Relaxed surfaces of ON7Y8 (Fm-3m)

Miller indices refer to the conventional cell with roughly a = 9.8 Å. A slab's termination, or an adsorbate's site, needn't be the most stable one. Unless it was free, the lattice is the bulk crystal's, which may come from another functional.

A (100) slab with NY4O beyond the crystal's formula (N15O3Y20), relaxed in r2SCAN:
38
Lattice="6.9005 0 0 0 6.9005 0 0 0 25.0588" pbc="T T F"
O 0 0 7.724
N 3.45 0 7.695
Y 1.808 1.69 7.739
Y 5.093 1.69 7.739
N 3.45 3.45 7.73
Y 1.808 5.21 7.739
Y 5.093 5.21 7.739
N 1.722 1.729 10.028
N 5.178 1.729 10.028
N 1.722 5.171 10.028
N 5.178 5.171 10.028
Y 0 0 10.119
Y 3.45 0 10.15
Y 3.45 3.45 10.098
Y 0 3.45 10.182
N 0 0 12.529
N 3.45 0 12.529
Y 1.711 1.693 12.529
Y 5.189 1.693 12.529
N 0 3.45 12.529
O 3.45 3.45 12.529
Y 1.711 5.207 12.529
Y 5.189 5.207 12.529
Y 0 0 14.94
Y 3.45 0 14.909
Y 0 3.45 14.877
N 1.722 1.729 15.031
N 5.178 1.729 15.031
Y 3.45 3.45 14.961
N 1.722 5.171 15.031
N 5.178 5.171 15.031
O 0 0 17.335
Y 1.808 1.69 17.32
Y 5.093 1.69 17.32
N 3.45 3.45 17.329
Y 1.808 5.21 17.32
Y 5.093 5.21 17.32
N 3.45 0 17.363

A (100) slab with N4Y8O2 beyond the crystal's formula (N32O6Y40), relaxed in r2SCAN:
78
Lattice="6.9005 0 0 0 13.801 0 0 0 25.0588" pbc="T T F"
O 0 0 7.716
Y 1.685 1.848 7.713
Y 5.216 1.848 7.713
N 0 3.427 7.692
N 3.45 3.456 7.734
O 0 6.901 7.739
N 3.45 6.901 7.715
N 3.45 10.345 7.734
N 0 10.374 7.692
Y 1.685 11.953 7.713
Y 5.216 11.953 7.713
Y 1.758 5.186 7.759
Y 5.142 5.186 7.759
Y 1.758 8.615 7.759
Y 5.142 8.615 7.759
N 1.73 1.725 10.014
N 5.17 1.725 10.014
N 1.73 12.076 10.014
N 5.17 12.076 10.014
Y 0 0 10.09
Y 3.45 3.449 10.1
Y 0 3.468 10.132
N 1.725 5.177 10.057
N 5.176 5.177 10.057
Y 0 6.901 10.147
Y 3.45 6.901 10.138
N 1.725 8.624 10.057
N 5.176 8.624 10.057
Y 0 10.333 10.132
Y 3.45 10.352 10.1
Y 3.45 0 10.16
N 0 0 12.51
N 3.45 0 12.491
Y 1.698 1.707 12.521
Y 5.203 1.707 12.521
N 0 3.45 12.529
O 3.45 3.45 12.529
Y 1.698 5.194 12.538
Y 5.203 5.194 12.538
N 0 6.901 12.549
Y 1.698 8.607 12.538
Y 5.203 8.607 12.538
N 0 10.351 12.529
O 3.45 10.351 12.529
Y 1.698 12.094 12.521
Y 5.203 12.094 12.521
N 3.45 6.901 12.568
Y 0 0 14.912
Y 3.45 0 14.921
Y 0 3.432 14.927
Y 3.45 6.901 14.899
Y 0 10.369 14.927
N 1.725 1.724 15.002
N 5.176 1.724 15.002
Y 3.45 3.452 14.959
N 1.73 5.176 15.045
N 5.17 5.176 15.045
Y 0 6.901 14.969
N 1.73 8.625 15.045
N 5.17 8.625 15.045
Y 3.45 10.349 14.959
N 1.725 12.077 15.002
N 5.176 12.077 15.002
O 0 0 17.32
N 3.45 0 17.344
Y 1.758 1.714 17.299
Y 5.142 1.714 17.299
N 3.45 3.445 17.325
Y 1.685 5.052 17.346
Y 5.216 5.052 17.346
O 0 6.901 17.342
Y 1.685 8.749 17.346
Y 5.216 8.749 17.346
N 3.45 10.356 17.325
Y 1.758 12.087 17.299
Y 5.142 12.087 17.299
N 0 3.474 17.367
N 0 10.327 17.367

A (100) slab with N3Y4O beyond the crystal's formula (N17O3Y20), relaxed in r2SCAN:
40
Lattice="6.9005 0 0 0 6.9005 0 0 0 25.0588" pbc="T T F"
O 0 0 7.738
N 3.45 0 7.694
Y 1.751 1.751 7.738
Y 5.15 1.751 7.738
N 0 3.45 7.694
N 3.45 3.45 7.745
Y 1.751 5.15 7.738
Y 5.15 5.15 7.738
N 1.725 1.725 10.048
N 5.175 1.725 10.048
N 1.725 5.175 10.048
N 5.175 5.175 10.048
Y 0 0 10.121
Y 3.45 0 10.107
Y 0 3.45 10.107
Y 3.45 3.45 10.101
N 0 0 12.529
N 3.45 0 12.529
Y 1.703 1.703 12.529
Y 5.197 1.703 12.529
N 0 3.45 12.529
O 3.45 3.45 12.529
Y 1.703 5.197 12.529
Y 5.197 5.197 12.529
Y 0 0 14.937
Y 3.45 0 14.952
N 1.725 1.725 15.011
N 5.175 1.725 15.011
Y 0 3.45 14.952
Y 3.45 3.45 14.958
N 1.725 5.175 15.011
N 5.175 5.175 15.011
O 0 0 17.321
Y 1.751 1.751 17.321
Y 5.15 1.751 17.321
N 3.45 3.45 17.314
Y 1.751 5.15 17.321
Y 5.15 5.15 17.321
N 3.45 0 17.364
N 0 3.45 17.364

A (100) slab with N6Y12O2 beyond the crystal's formula (N13O3Y20), relaxed in r2SCAN:
36
Lattice="6.9005 0 0 0 6.9005 0 0 0 25.0588" pbc="T T F"
O 0 0 7.727
N 3.45 0 7.708
Y 1.75 1.627 7.747
Y 5.15 1.627 7.747
Y 1.75 5.273 7.747
Y 5.15 5.273 7.747
N 1.726 1.731 10.023
N 5.175 1.731 10.023
N 1.726 5.17 10.023
N 5.175 5.17 10.023
Y 3.45 0 10.146
Y 3.45 3.45 10.142
Y 0 0 10.154
Y 0 3.45 10.163
N 0 0 12.529
N 3.45 0 12.529
Y 1.706 1.694 12.529
Y 5.195 1.694 12.529
N 0 3.45 12.529
O 3.45 3.45 12.529
Y 1.706 5.207 12.529
Y 5.195 5.207 12.529
Y 0 0 14.904
Y 3.45 0 14.913
Y 0 3.45 14.895
Y 3.45 3.45 14.917
N 1.726 1.731 15.035
N 5.175 1.731 15.035
N 1.726 5.17 15.035
N 5.175 5.17 15.035
O 0 0 17.332
Y 1.75 1.627 17.312
Y 5.15 1.627 17.312
Y 1.75 5.273 17.312
Y 5.15 5.273 17.312
N 3.45 0 17.351

A (100) slab with Y8O2 beyond the crystal's formula (N28O6Y40), relaxed in r2SCAN:
74
Lattice="9.7588 0 0 0 9.7588 0 0 0 25.0588" pbc="T T F"
O 0.021 0 7.722
Y 7.461 0 7.725
N 2.436 2.437 7.714
Y 0.13 2.512 7.743
Y 4.722 2.537 7.712
O 4.835 4.879 7.72
Y 7.415 4.879 7.734
N 9.741 4.879 7.743
Y 0.13 7.247 7.743
Y 4.722 7.221 7.712
N 2.436 7.321 7.714
Y 2.354 0 7.766
Y 2.381 4.879 7.796
N 2.449 0 10.046
N 7.324 0 9.975
N 4.88 2.436 10.009
N 9.752 2.442 10.04
N 7.319 4.879 9.992
N 4.88 7.322 10.009
N 9.752 7.317 10.04
Y 4.886 0 10.126
Y 0.001 4.879 10.127
N 2.436 4.879 10.076
Y 4.878 4.879 10.14
Y 0.006 0 10.151
Y 2.441 2.436 10.152
Y 7.315 2.437 10.163
Y 2.441 7.322 10.152
Y 7.315 7.322 10.163
N 0 0 12.529
Y 2.409 0 12.529
O 4.879 0 12.529
Y 7.35 0 12.53
Y 0 2.404 12.529
N 7.314 2.436 12.499
Y 4.879 2.471 12.529
O 0 4.879 12.529
Y 2.478 4.879 12.528
N 4.879 4.879 12.529
Y 7.281 4.879 12.531
Y 4.879 7.287 12.529
N 7.314 7.323 12.499
Y 0 7.354 12.529
N 2.445 2.436 12.56
N 2.445 7.323 12.56
Y 4.873 0 14.933
Y 9.753 0 14.908
Y 2.443 2.437 14.896
Y 7.318 2.436 14.907
Y 4.881 4.879 14.918
Y 9.757 4.879 14.932
Y 2.443 7.322 14.896
Y 7.318 7.322 14.907
N 7.31 0 15.013
N 0.007 2.442 15.019
N 7.323 4.879 14.982
N 0.007 7.317 15.019
N 2.435 0 15.084
N 4.879 2.436 15.05
N 2.44 4.879 15.067
N 4.879 7.322 15.05
Y 2.298 0 17.334
Y 7.405 0 17.293
O 9.738 0 17.337
N 7.322 2.437 17.345
Y 5.037 2.537 17.347
Y 9.629 2.512 17.316
N 0.018 4.879 17.316
Y 2.344 4.879 17.325
O 4.924 4.879 17.339
Y 7.378 4.879 17.263
Y 5.037 7.221 17.347
Y 9.629 7.247 17.316
N 7.322 7.321 17.345
